Relaxed structures: Ta5Ga2C3

The amount of Cl in Ta5Ga2C3 was varied, by putting it in place of one C atom (site 2 of 2) in cells of 30 and 20 atoms. In each cell the atoms and the lattice relaxed.

Ta5Ga2C3 (R-3m), relaxed in r2SCAN+SOC:
{"group": "R-3m", "cell": {"a": 3.096, "c": 48.82}, "sites": [["C", "3b", 0, 0, 0.5], ["C", "6c", 0, 0, 0.3601], ["Ga", "6c", 0, 0, 0.097], ["Ta", "3a", 0, 0, 0], ["Ta", "6c", 0, 0, 0.192], ["Ta", "6c", 0, 0, 0.2808]]}

Cl substituting for C (site 2 of 2) in Ta5Ga2C3 (R-3m), 11.1% Cl, relaxed in r2SCAN:
30
Lattice="4.7249 2.7281 0.0001 0.0001 5.4559 -0.0001 -1.5743 0.9089 16.2838" pbc="T T T"
C -0.002 1.819 1.278
C 1.574 4.548 1.278
Cl 3.152 7.273 1.352
Ta 0.169 3.54 2.699
Ta 3.149 3.833 2.696
Ta 1.405 6.269 2.696
Ga 1.625 2.699 4.833
Ga -0.047 5.429 4.831
Ga 3.15 5.51 4.831
Ta 0.005 3.634 6.969
Ta 3.152 3.645 6.969
Ta 1.569 6.36 6.969
C 0.001 1.819 8.182
C 1.575 4.546 8.182
C 3.15 7.274 8.173
Ta 1.576 2.727 9.383
Ta 0 5.455 9.392
Ta 3.151 5.456 9.392
Ga 0.009 3.632 11.522
Ga 3.142 3.633 11.522
Ga 1.575 6.374 11.522
Ta 0.002 5.455 13.649
Ta 3.152 5.455 13.649
Ta 1.576 2.728 13.728
C 0.055 1.85 14.891
C 1.575 4.483 14.891
C 3.097 7.305 14.892
Ta -1.383 1.021 16.102
Ta -0.192 3.748 16.104
Ta 1.575 6.144 16.102

Cl substituting for C (site 2 of 2) in Ta5Ga2C3 (R-3m), 11.1% Cl, relaxed in PBEsol:
30
Lattice="4.6966 2.7121 0 0.0005 5.4234 0 -1.5651 0.9036 16.2201" pbc="T T T"
C -0.001 1.809 1.276
C 1.564 4.521 1.276
Cl 3.135 7.23 1.361
Ta 0.159 3.524 2.674
Ta 3.13 3.799 2.67
Ta 1.407 6.237 2.67
Ga 1.607 2.688 4.81
Ga -0.037 5.402 4.808
Ga 3.131 5.467 4.809
Ta 0.005 3.613 6.941
Ta 3.132 3.622 6.941
Ta 1.561 6.324 6.941
C 0.001 1.808 8.147
C 1.566 4.519 8.147
C 3.132 7.231 8.14
Ta 1.567 2.711 9.344
Ta 0 5.423 9.35
Ta 3.132 5.424 9.35
Ga 0.007 3.612 11.478
Ga 3.125 3.613 11.478
Ga 1.566 6.335 11.478
Ta 0.001 5.423 13.61
Ta 3.132 5.423 13.61
Ta 1.566 2.712 13.671
C 0.046 1.834 14.832
C 1.566 4.467 14.832
C 3.087 7.257 14.832
Ta -1.399 1.002 16.051
Ta -0.168 3.713 16.053
Ta 1.565 6.134 16.051

Cl substituting for C (site 2 of 2) in Ta5Ga2C3 (R-3m), 11.1% Cl, relaxed in r2SCAN+SOC:
30
Lattice="4.726 2.7286 0.0001 0.0001 5.4571 -0.0001 -1.575 0.9093 16.2714" pbc="T T T"
C -0.001 1.819 1.277
C 1.574 4.548 1.277
Cl 3.152 7.276 1.349
Ta 0.171 3.539 2.697
Ta 3.15 3.836 2.695
Ta 1.404 6.268 2.695
Ga 1.626 2.699 4.828
Ga -0.049 5.429 4.827
Ga 3.151 5.514 4.827
Ta 0.006 3.635 6.965
Ta 3.152 3.646 6.964
Ta 1.569 6.362 6.964
C 0 1.819 8.176
C 1.575 4.547 8.176
C 3.151 7.276 8.167
Ta 1.577 2.728 9.376
Ta 0 5.456 9.384
Ta 3.151 5.458 9.384
Ga 0.008 3.633 11.513
Ga 3.143 3.634 11.513
Ga 1.575 6.376 11.513
Ta 0.001 5.457 13.638
Ta 3.152 5.457 13.638
Ta 1.576 2.728 13.718
C 0.057 1.852 14.881
C 1.575 4.482 14.881
C 3.095 7.309 14.882
Ta -1.379 1.023 16.09
Ta -0.197 3.752 16.091
Ta 1.575 6.14 16.09

Cl substituting for C (site 2 of 2) in Ta5Ga2C3 (R-3m), 16.7% Cl, relaxed in r2SCAN:
20
Lattice="1.5479 2.6811 0 3.0958 0 0 1.5479 0.8937 -35.7819" pbc="T T T"
Cl 4.644 2.681 -33.264
Ta 3.096 1.787 -31.508
Ga 1.548 0.894 -29.34
Ta 3.096 1.787 -27.159
C 4.644 2.681 -25.926
Ta 1.548 0.894 -24.692
Ga 3.096 1.787 -22.517
Ta 1.548 0.894 -20.343
C 4.644 2.681 -19.083
Ta 3.096 1.787 -17.774
C 1.548 0.894 -16.467
Ta 4.644 2.681 -15.205
Ga 3.096 1.787 -13.033
Ta 4.644 2.681 -10.858
C 1.548 0.894 -9.627
Ta 3.096 1.787 -8.394
Ga 4.644 2.681 -6.236
Ta 3.096 1.787 -4.061
C 1.548 0.894 -2.81
Ta 4.644 2.681 -1.63

Cl substituting for C (site 2 of 2) in Ta5Ga2C3 (R-3m), 16.7% Cl, relaxed in PBEsol:
20
Lattice="1.5408 2.6687 0 3.0816 0 0 1.5408 0.8896 -35.343" pbc="T T T"
Cl 4.622 2.669 -32.962
Ta 3.082 1.779 -31.231
Ga 1.541 0.89 -29.075
Ta 3.082 1.779 -26.906
C 4.622 2.669 -25.68
Ta 1.541 0.89 -24.455
Ga 3.082 1.779 -22.287
Ta 1.541 0.89 -20.119
C 4.622 2.669 -18.87
Ta 3.082 1.779 -17.564
C 1.541 0.89 -16.259
Ta 4.622 2.669 -15.01
Ga 3.082 1.779 -12.843
Ta 4.622 2.669 -10.675
C 1.541 0.89 -9.451
Ta 3.082 1.779 -8.225
Ga 4.622 2.669 -6.075
Ta 3.082 1.779 -3.906
C 1.541 0.89 -2.668
Ta 4.622 2.669 -1.495

Cl substituting for C (site 2 of 2) in Ta5Ga2C3 (R-3m), 16.7% Cl, relaxed in r2SCAN+SOC:
20
Lattice="1.5478 2.6808 0 3.0956 0 0 1.5478 0.8936 -35.7451" pbc="T T T"
Cl 4.643 2.681 -33.233
Ta 3.096 1.787 -31.475
Ga 1.548 0.894 -29.311
Ta 3.096 1.787 -27.131
C 4.643 2.681 -25.9
Ta 1.548 0.894 -24.668
Ga 3.096 1.787 -22.494
Ta 1.548 0.894 -20.323
C 4.643 2.681 -19.063
Ta 3.096 1.787 -17.757
C 1.548 0.894 -16.45
Ta 4.643 2.681 -15.19
Ga 3.096 1.787 -13.02
Ta 4.643 2.681 -10.847
C 1.548 0.894 -9.618
Ta 3.096 1.787 -8.386
Ga 4.643 2.681 -6.229
Ta 3.096 1.787 -4.056
C 1.548 0.894 -2.804
Ta 4.643 2.681 -1.623
